Relaxed structures: I4/mmm In(101) on R-3 MgTiO3(0001)

7 cells of In(101) on 3 of MgTiO3(0001), with [1-5-1] along [10-10]; the film is strained by −0.1% and −0.8% in the plane and +0.9% along its normal. The learned potential PET-MAD placed the film on the substrate, for up to three pairs of terminations. DFT then relaxed up to 6 Å on each side of the interface, with the rest of the substrate held and the rest of the film rigid, and the same atoms of each slab alone.

The interface (In35Mg24O72Ti24), relaxed in r2SCAN+rVV10:
155
Lattice="0 8.7375 0 -7.5669 -4.3688 0 0 0 44.8" pbc="T T F"
Mg -5.047 -0.001 7.269
Mg -0.003 -0.001 7.269
Mg -2.525 4.367 7.269
O -5.937 -1.639 7.6
O -3.183 0.048 7.598
O -6.02 1.589 7.598
O -0.976 1.589 7.598
O -3.414 2.729 7.6
O -5.705 4.417 7.598
O -0.661 4.417 7.598
O -3.498 5.957 7.598
O -0.892 7.098 7.6
Ti -2.526 -1.457 8.422
Ti -5.048 2.912 8.422
Ti -0.003 2.912 8.422
Ti -5.048 -2.913 8.931
Ti -2.525 1.456 8.931
Ti -0.003 5.825 8.931
O -6.719 -2.778 9.796
O -4.091 -1.531 9.795
O -6.847 -0.061 9.795
O -1.802 -0.061 9.795
O -4.197 1.591 9.796
O -6.613 2.838 9.795
O -1.569 2.838 9.795
O -4.325 4.308 9.795
O -1.675 5.959 9.796
Mg -5.045 0.001 10.747
Mg -0.001 0.001 10.747
Mg -2.523 4.369 10.747
Mg -2.523 -1.456 11.289
Mg -5.045 2.913 11.289
Mg 0 2.913 11.289
O -5.741 -1.374 12.212
O -3.506 0.084 12.212
O -5.886 1.29 12.212
O -0.842 1.29 12.212
O -3.219 2.995 12.212
O -6.029 4.453 12.212
O -0.984 4.453 12.212
O -3.364 5.659 12.212
O -0.697 7.363 12.212
Ti -5.045 -2.913 13.014
Ti -2.522 1.456 13.014
Ti 0 5.825 13.014
Ti -5.045 0 13.628
Ti 0 0 13.628
Ti -2.522 4.369 13.628
O -6.583 -2.996 14.43
O -4.348 -1.538 14.43
O -6.725 0.166 14.43
O -1.681 0.166 14.43
O -4.061 1.372 14.43
O -6.87 2.83 14.43
O -1.826 2.83 14.43
O -4.203 4.535 14.43
O -1.538 5.741 14.43
Mg -2.522 -1.456 15.326
Mg -5.045 2.913 15.326
Mg 0 2.913 15.326
Mg -5.045 -2.913 15.918
Mg -2.522 1.456 15.918
Mg 0 5.825 15.918
O -6.029 -1.372 16.814
O -3.364 -0.166 16.814
O -5.741 1.538 16.814
O -0.697 1.538 16.814
O -3.506 2.996 16.814
O -5.886 4.203 16.814
O -0.842 4.203 16.814
O -3.219 5.907 16.814
O -0.984 7.365 16.814
Ti -5.045 0 17.616
Ti 0 0 17.616
Ti -2.522 4.369 17.616
Ti -2.522 -1.456 18.23
Ti -5.045 2.913 18.23
Ti 0 2.913 18.23
O -6.87 -2.995 19.032
O -4.203 -1.29 19.032
O -6.583 -0.084 19.032
O -1.538 -0.084 19.032
O -4.348 1.374 19.032
O -6.725 3.078 19.032
O -1.681 3.078 19.032
O -4.061 4.285 19.032
O -1.826 5.743 19.032
Mg -2.525 1.454 19.933
Mg -5.04 5.824 19.933
Mg -0.001 5.83 19.934
Mg -5.048 -0.011 20.518
Mg -0.007 0.011 20.518
Mg -2.509 4.372 20.517
O -5.903 -1.619 21.449
O -3.234 0.069 21.439
O -6.006 1.553 21.424
O -0.972 1.556 21.45
O -3.382 2.762 21.425
O -5.741 4.429 21.425
O -3.483 5.903 21.441
O -0.846 7.139 21.439
O -0.689 4.436 21.45
Ti -2.521 -1.454 22.318
Ti -5.044 2.913 22.252
Ti 0 2.915 22.347
Ti -5.044 -2.911 22.803
Ti -7.561 1.462 22.805
Ti -2.525 1.459 22.804
O -6.679 -2.772 23.644
O -4.08 -1.598 23.623
O -6.866 -0.027 23.642
O -1.872 -0.033 23.626
O -1.58 2.804 23.643
O -1.615 6.011 23.624
O -4.199 1.625 23.67
O -6.584 2.831 23.67
O -4.347 4.293 23.677
Mg -5.028 -0.056 24.23
Mg -0.06 0.019 24.224
Mg -2.472 4.414 24.213
In -5.025 2.944 25.561
In -6.125 -2.65 26.789
In -7.154 0.474 26.826
In -1.744 2.436 26.794
In -3.716 -0.011 26.963
In -2.936 5.553 26.99
In -0.608 7.865 27.06
In -4.795 4.59 29.418
In -5.751 -0.976 29.494
In -0.405 0.967 29.486
In -3.646 1.655 29.462
In -6.785 2.128 29.491
In -1.461 4.045 29.505
In -2.545 7.155 29.585
In -4.381 -2.505 32.158
In -2.219 -0.009 32.158
In -5.462 0.615 32.158
In -0.057 2.487 32.158
In -3.3 3.112 32.158
In -6.543 3.736 32.158
In -1.138 5.608 32.158
In -6.154 -3.127 34.815
In -3.992 -0.631 34.815
In -7.235 -0.007 34.815
In -1.83 1.866 34.815
In -5.073 2.49 34.815
In -2.911 4.986 34.815
In -0.749 7.483 34.815
In -5.778 -1.247 37.534
In -0.373 0.625 37.534
In -3.616 1.249 37.534
In -6.859 1.873 37.534
In -1.454 3.746 37.534
In -4.697 4.37 37.534
In -2.535 6.866 37.534

The strained slab of I4/mmm In(101) alone (In35), relaxed in r2SCAN+rVV10:
35
Lattice="0 8.7375 0 -7.5669 -4.3688 0 0 0 24" pbc="T T F"
In -6.006 -2.516 6.652
In -3.844 -0.019 6.655
In -7.088 0.605 6.653
In -1.682 2.476 6.653
In -4.926 3.1 6.652
In -2.764 5.597 6.655
In -0.602 8.094 6.654
In -5.692 -0.793 9.332
In -0.288 1.081 9.331
In -3.531 1.706 9.332
In -6.773 2.327 9.332
In -1.369 4.201 9.332
In -4.613 4.824 9.332
In -2.449 7.322 9.332
In -4.27 -2.086 11.988
In -7.513 -1.462 11.988
In -2.108 0.41 11.988
In -5.351 1.034 11.988
In -3.189 3.531 11.988
In -6.432 4.155 11.988
In -1.027 6.027 11.988
In -6.043 -2.708 14.645
In -3.881 -0.211 14.645
In -7.124 0.413 14.645
In -1.719 2.285 14.645
In -4.962 2.909 14.645
In -2.8 5.405 14.645
In -0.638 7.902 14.645
In -5.667 -0.828 17.364
In -0.263 1.044 17.364
In -3.505 1.669 17.364
In -6.748 2.293 17.364
In -1.344 4.165 17.364
In -4.586 4.789 17.364
In -2.424 7.286 17.364
